Relaxed crystal structures

Rb2Zn3GeP4 (C222), relaxed in r2SCAN:
{"group": "C222", "cell": {"a": 5.653, "b": 14.42, "c": 5.642}, "sites": [["Rb", "4k", 0.25, 0.25, 0.2476], ["Zn", "2a", 0, 0, 0], ["Zn", "2b", 0, 0.5, 0], ["Zn", "2c", 0.5, 0, 0.5], ["Ge", "2d", 0, 0, 0.5], ["P", "8l", 0.2395, 0.0988, 0.7394]]}

GeP (P63/mmc), relaxed in r2SCAN:
{"group": "P6_3/mmc", "cell": {"a": 3.625, "c": 16.27}, "sites": [["Ge", "4f", "1/3", "2/3", 0.1741], ["P", "4f", "1/3", "2/3", 0.6096]]}
